Relaxed structures from a DFT study of interstitial H next to interstitial H in SiO2 (P3221)

They can include metastable forms and reference structures, such as a clean host or a free molecule. Learned potentials proposed many of the starting structures, and made any amorphous part.

A periodic cell (H2O96Si48, charge -2), relaxed in HSE06:
146
Lattice="-12.2981 4.2602 0 -2.4596 -12.7805 0 7.3788 4.2602 10.8321" pbc="T T T"
Si -8.582 -6.28 0.017
Si -1.189 -2.04 0.013
Si -6.024 -10.496 0.067
O -12.142 -6.174 0.491
O -2.206 -6.019 0.61
O -9.584 -1.807 0.621
O -4.596 -10.227 0.723
O -7.137 -6.044 0.697
O -4.66 -1.747 0.656
O -12.061 2.435 0.696
O -7.015 2.498 0.652
O -9.629 -6.752 1.13
O -4.658 -6.766 1.13
O -12.049 -2.559 1.059
O -7.115 -2.519 1.123
O -9.518 1.944 1.093
O -2.215 -2.535 1.153
O -4.58 1.773 1.217
O -2.06 -10.938 1.356
Si -11.157 -6.519 1.661
Si -1.178 -6.525 1.743
Si -3.542 -10.748 1.85
Si -6.096 -6.542 1.813
Si -8.567 -2.281 1.777
Si -3.65 -2.259 1.805
Si -10.956 2.044 1.788
Si -6.049 2.001 1.828
O -9.068 -3.652 2.44
O -4.184 -3.64 2.428
O -11.339 0.609 2.433
O -11.518 -7.879 2.472
O -6.595 -7.921 2.474
O -1.736 -7.826 2.488
O -6.578 0.614 2.456
O -1.696 0.649 2.454
O -11.034 -5.354 2.814
O -1.014 -5.347 2.835
O -8.462 -1.144 2.917
O -6.002 -5.434 2.981
O -3.544 -1.146 2.963
O 1.361 -1.131 2.98
O -5.997 3.104 3.009
O -3.593 -9.641 3.052
Si -10.064 -4.306 3.533
Si -0.067 -4.25 3.525
Si -7.506 -8.544 3.649
Si -2.629 -8.504 3.641
Si -5.08 -4.274 3.607
Si -7.521 -0.027 3.596
Si -2.598 -0.004 3.602
Si -9.987 4.271 3.606
O -0.988 -3.077 4.122
O -10.96 -3.146 4.209
O -6.027 -3.146 4.242
O -8.467 1.103 4.241
O -8.409 -7.413 4.34
O -3.551 1.099 4.285
O 1.383 1.112 4.326
O -3.551 -7.389 4.352
O -9.149 -4.956 4.695
O -4.105 -4.871 4.735
O 0.769 -4.912 4.735
O -6.592 -0.658 4.749
O -1.654 -0.634 4.747
O -9.035 3.614 4.742
O -1.63 -9.124 4.752
O -4.094 3.606 4.782
Si 1.282 -6.296 5.376
Si -8.532 -6.24 5.439
Si -6.088 -2.039 5.423
Si -1.155 -2.042 5.351
Si -8.534 2.234 5.391
Si -3.598 2.224 5.432
Si 1.334 2.288 5.418
Si -3.63 -6.223 5.466
O -9.574 -1.79 6.025
O -7.077 2.443 6.039
O 2.796 2.529 6.049
O -2.168 -5.99 6.094
O -7.109 -5.897 6.104
O -4.647 -1.823 6.075
O 0.272 -1.803 6.064
O -2.144 2.462 6.076
O -2.196 -2.632 6.402
O 0.275 -6.786 6.535
O -7.153 -2.538 6.509
O 2.744 -2.502 6.544
O -4.666 -6.666 6.608
O -4.612 1.747 6.586
O 0.345 1.849 6.613
O -7.065 6.058 6.62
Si -1.15 -6.507 7.227
Si -3.61 -2.408 7.193
Si 1.301 -2.263 7.211
Si -8.56 -2.234 7.21
Si -6.074 1.985 7.222
Si -1.121 2.034 7.244
Si 3.771 2.048 7.238
Si -6.092 -6.348 7.298
O -4.005 -3.837 7.768
O -1.673 -7.884 7.875
O 3.198 -7.865 7.865
O 0.822 -3.63 7.905
O -6.569 0.643 7.925
O -1.554 0.648 7.909
O 3.251 0.664 7.877
O -4.152 5.017 7.895
O -3.317 -1.208 8.237
O 3.796 -5.3 8.274
O 1.381 -1.106 8.334
O -5.999 3.181 8.298
O -1.004 -5.42 8.4
O -1.108 3.179 8.379
O 3.805 3.175 8.388
O -6.015 -5.257 8.454
O -5.546 -2.494 9.032
Si -2.544 -0.048 8.981
Si 2.302 0.022 9.01
Si -5.062 4.283 8.995
Si -0.161 4.301 9.037
Si 2.316 -8.492 9.052
Si -0.111 -4.261 9.061
Si -5.063 -4.049 9.124
Si -7.535 -0.006 9.067
O 3.782 -3.07 9.595
O -3.523 1.082 9.596
O 1.362 1.162 9.647
O 1.404 -7.361 9.74
O -1.057 -3.125 9.683
O -6.034 5.343 9.71
O -1.068 5.436 9.697
H 4.677 -7.06 10.028
O -3.85 -4.766 10.045
O -4.124 3.582 10.105
O 0.81 -4.869 10.236
O -1.645 -0.62 10.192
O 3.197 -0.604 10.192
O 0.767 3.647 10.185
O 5.665 3.578 10.182
O -6.733 -0.593 10.294
H -5.911 -4.041 10.534
Si -6.322 -2.255 10.561
Si 3.722 -2.009 10.794
Si -3.637 2.192 10.756
Si 1.278 2.265 10.819
Si -1.087 6.65 10.776

A periodic cell (H2O96Si48), relaxed in HSE06:
146
Lattice="-12.2981 4.2602 0 -2.4596 -12.7805 0 7.3788 4.2602 10.8321" pbc="T T T"
Si -8.538 -6.264 0
Si -13.427 -6.211 0.023
Si -11.003 -2.033 0.003
Si -6.074 -2.013 0.004
Si -8.52 2.226 0.006
Si -6.081 -10.506 0.052
O -2.178 -6.046 0.631
O -4.621 -1.779 0.649
O -12.037 2.493 0.603
O -4.651 -10.214 0.732
O -7.091 -6.015 0.656
O -11.993 -5.902 0.687
O -9.551 -1.797 0.65
O -7.084 2.453 0.687
O -9.556 -6.762 1.147
O -4.638 -6.777 1.15
O -9.573 1.759 1.131
O -2.131 -10.918 1.213
O -12.019 -2.513 1.16
O -7.083 -2.502 1.163
O -2.17 -2.537 1.172
O -4.623 1.772 1.207
Si -3.603 -10.738 1.843
Si -10.998 -6.496 1.809
Si -6.084 -6.521 1.809
Si -1.176 -6.526 1.799
Si -8.537 -2.271 1.809
Si -3.618 -2.264 1.814
Si -11.029 2.005 1.766
Si -6.077 1.996 1.854
O -11.555 -7.884 2.407
O 0.753 -3.633 2.418
O -1.637 0.626 2.432
O -6.621 -7.89 2.46
O -1.7 -7.895 2.463
O -9.043 -3.647 2.471
O -4.146 -3.628 2.479
O -6.569 0.613 2.509
O -1.113 -5.392 2.943
O -3.525 -1.124 2.949
O 1.343 -1.131 2.92
O -3.559 -9.655 3.034
O -10.887 -5.431 3.01
O -5.996 -5.407 2.971
O -8.471 -1.136 2.952
O -6.025 3.136 2.996
Si -7.54 -8.506 3.633
Si -2.612 -8.507 3.644
Si -9.977 -4.264 3.632
Si -5.079 -4.261 3.628
Si -0.173 -4.254 3.581
Si -7.543 -0.012 3.631
Si -2.581 0.011 3.588
Si -10.018 4.264 3.57
O -10.947 -3.133 4.24
O -1.098 -3.112 4.235
O 1.339 1.136 4.221
O -3.51 1.162 4.22
O -8.458 -7.366 4.302
O -3.542 -7.368 4.293
O -6.031 -3.134 4.269
O -8.486 1.132 4.252
O 0.76 -4.884 4.734
O -9.081 3.635 4.724
O -1.664 -9.134 4.787
O -9.044 -4.859 4.805
O -4.146 -4.872 4.792
O -6.642 -0.647 4.807
O -1.661 -0.611 4.756
O -4.129 3.648 4.774
Si 1.282 -6.259 5.383
Si -3.62 -6.244 5.445
Si -6.11 -2.026 5.439
Si -1.161 -1.999 5.398
Si 1.29 2.241 5.394
Si -8.553 2.269 5.393
Si -3.609 2.259 5.396
Si -8.534 -6.24 5.456
O -9.548 -1.753 5.992
O 2.756 2.446 6.016
O -7.094 2.518 6.03
O -7.083 -5.997 6.107
O -2.165 -5.999 6.083
O -4.656 -1.777 6.078
O 0.29 -1.778 6.055
O -2.171 2.501 6.074
O -2.176 -2.491 6.547
O -4.637 1.729 6.518
O -4.621 -6.736 6.609
O 0.296 -6.742 6.563
O -7.115 -2.538 6.594
O 2.753 -2.478 6.567
O 0.289 1.741 6.556
O -7.084 6.058 6.62
Si -1.151 -6.511 7.227
Si -8.588 -2.256 7.183
Si -3.621 -2.266 7.212
Si 1.299 -2.258 7.217
Si -6.081 1.994 7.172
Si -1.156 1.991 7.217
Si 3.734 2.009 7.217
Si -6.072 -6.494 7.26
O 3.129 -7.881 7.814
O -6.614 0.623 7.82
O -1.665 -7.895 7.867
O -4.109 -3.657 7.854
O 0.797 -3.639 7.876
O -1.683 0.616 7.863
O 3.243 0.628 7.879
O -4.127 4.902 7.895
O 3.78 -5.346 8.294
O -5.974 3.095 8.339
O 3.717 3.168 8.34
O -5.991 -5.377 8.424
O -1.066 -5.404 8.395
O -3.54 -1.155 8.377
O 1.364 -1.134 8.37
O -1.059 3.105 8.376
Si 2.242 -8.525 9.003
Si -5.004 -4.265 9.048
Si -0.136 -4.261 9.037
Si -7.55 0.006 8.975
Si -2.61 -0.013 9.023
Si 2.303 -0.005 9.026
Si -5.059 4.224 9.02
Si -0.129 4.245 9.024
O 1.384 -7.38 9.739
O -1.076 -3.121 9.673
O 3.822 -3.125 9.651
O -3.556 1.111 9.674
O 1.365 1.127 9.678
O -6.036 5.306 9.69
O -1.073 5.366 9.683
O -5.862 -3.114 9.756
H 4.285 -7.435 9.93
H 3.918 -6.8 9.929
O -6.612 -0.635 10.12
O 5.616 3.513 10.103
O -4.048 -4.907 10.169
O 0.783 -4.88 10.207
O -1.671 -0.626 10.18
O 3.228 -0.636 10.185
O -4.123 3.605 10.176
O 0.804 3.628 10.184
Si 3.746 -2.019 10.822
Si 6.184 2.194 10.81

A periodic cell (H2O96Si48, charge -1, net moment 1 μB), relaxed in HSE06:
146
Lattice="-12.2981 4.2602 0 -2.4596 -12.7805 0 7.3788 4.2602 10.8321" pbc="T T T"
Si -6.027 -10.477 0.018
Si -8.563 -6.282 0.017
H -13.795 -8.085 0.312
O -12.059 -6.155 0.599
O -2.182 -6.015 0.621
O -9.576 -1.816 0.619
O -4.641 -1.751 0.642
O -12.035 2.413 0.643
O -7.052 2.54 0.615
O -4.602 -10.18 0.682
O -7.106 -6.032 0.663
O -4.639 -6.764 1.13
O -12.04 -2.557 1.113
O -2.193 -2.554 1.132
O -7.101 -2.509 1.119
O -9.518 1.859 1.098
O -9.565 -6.771 1.17
O -4.604 1.796 1.15
O -2.073 -10.55 1.509
Si -11.062 -6.544 1.76
Si -6.079 -6.527 1.801
Si -1.181 -6.526 1.778
Si -8.552 -2.278 1.774
Si -3.623 -2.248 1.79
Si -10.965 2.009 1.775
Si -6.065 2.028 1.781
Si -3.604 -10.6 1.891
O -9.053 -3.648 2.445
O -11.377 0.589 2.42
O -6.599 0.642 2.409
O -1.654 0.727 2.412
O -11.476 -7.918 2.508
O -6.593 -7.897 2.469
O -1.757 -7.836 2.489
O -4.156 -3.61 2.453
O -10.961 -5.394 2.906
O -1.038 -5.362 2.888
O -8.457 -1.137 2.91
O -3.486 -1.105 2.914
O 1.369 -1.144 2.946
O -5.984 -5.41 2.962
O -6.002 3.125 2.963
O -3.769 -9.53 3.105
Si -0.078 -4.256 3.543
Si -7.525 -8.526 3.624
Si -2.675 -8.477 3.645
Si -10.02 -4.285 3.571
Si -5.081 -4.247 3.606
Si -7.522 -0.004 3.565
Si -2.555 0.047 3.551
Si -9.989 4.242 3.62
O -0.985 -3.066 4.131
O -10.951 -3.138 4.218
O -6.046 -3.121 4.223
O -8.474 1.112 4.225
O -3.523 1.13 4.242
O -8.452 -7.393 4.287
O -3.533 -7.303 4.326
O 1.37 1.098 4.296
O -1.705 -9.156 4.745
O -9.088 -4.901 4.738
O 0.787 -4.896 4.744
O -6.579 -0.621 4.719
O -1.584 -0.576 4.68
O -4.139 -4.819 4.781
O -9.073 3.591 4.784
O -4.147 3.617 4.785
Si -1.079 -1.966 5.305
Si -8.543 -6.251 5.42
Si 1.293 -6.285 5.381
Si -6.08 -2.002 5.387
Si -8.536 2.211 5.404
Si -3.611 2.235 5.409
Si 1.292 2.262 5.402
Si -3.615 -6.179 5.462
O -9.55 -1.809 6.019
O -4.614 -1.792 6.011
O 0.358 -1.75 5.997
O -7.076 2.423 6.04
O 2.75 2.522 6.039
O -7.098 -5.983 6.077
O -2.158 -5.941 6.099
O -2.171 2.486 6.078
O -2.107 -2.482 6.418
O 0.286 -6.764 6.546
O -7.095 -2.487 6.532
O -4.628 -6.691 6.604
O 2.77 -2.554 6.572
O -4.617 1.701 6.55
O 0.305 1.792 6.589
O -7.091 6.052 6.585
Si -3.547 -2.306 7.112
Si -1.15 -6.503 7.221
Si -6.08 -6.438 7.248
Si -8.539 -2.256 7.197
Si 1.314 -2.262 7.19
Si -6.067 1.943 7.208
Si -1.152 2.012 7.231
Si 3.747 2.042 7.21
O -3.931 -3.77 7.664
O -1.681 -7.893 7.836
O 0.749 -3.616 7.845
O -9.036 -3.639 7.862
O -6.563 0.592 7.906
O -1.629 0.63 7.89
O 3.245 0.66 7.863
O -4.121 4.957 7.901
O 3.79 -5.361 8.307
O -3.434 -1.198 8.274
O 1.387 -1.125 8.331
O -5.975 3.123 8.302
O -1.04 -5.429 8.414
O -5.977 -5.289 8.367
O -1.098 3.147 8.377
O 3.8 3.181 8.352
Si -4.932 -4.153 8.89
Si 2.323 -8.509 9.021
Si -0.136 -4.253 9.033
Si -2.592 -0.047 8.996
Si 2.314 0.004 9.003
Si -5.059 4.24 8.997
Si -0.147 4.278 9.009
Si -7.517 -0.061 9.052
O -5.624 -2.793 9.292
O 3.841 -3.133 9.642
O -3.562 1.074 9.631
O 1.441 -7.352 9.705
O -1.086 -3.135 9.684
O 1.376 1.136 9.657
O -6.033 5.328 9.666
O -1.058 5.428 9.657
O -4.051 -4.823 10.081
O -4.137 3.577 10.14
O 0.824 -4.85 10.179
O -6.686 -0.736 10.213
O -1.681 -0.644 10.184
O 3.232 -0.64 10.157
O 0.788 3.64 10.158
O 5.675 3.557 10.153
H 4.826 -7.471 10.473
Si -6.211 -2.237 10.816
Si 3.753 -2.026 10.798
Si -3.645 2.189 10.792
Si 6.198 2.192 10.813
Si 1.294 2.259 10.809
Si -1.123 6.594 10.773
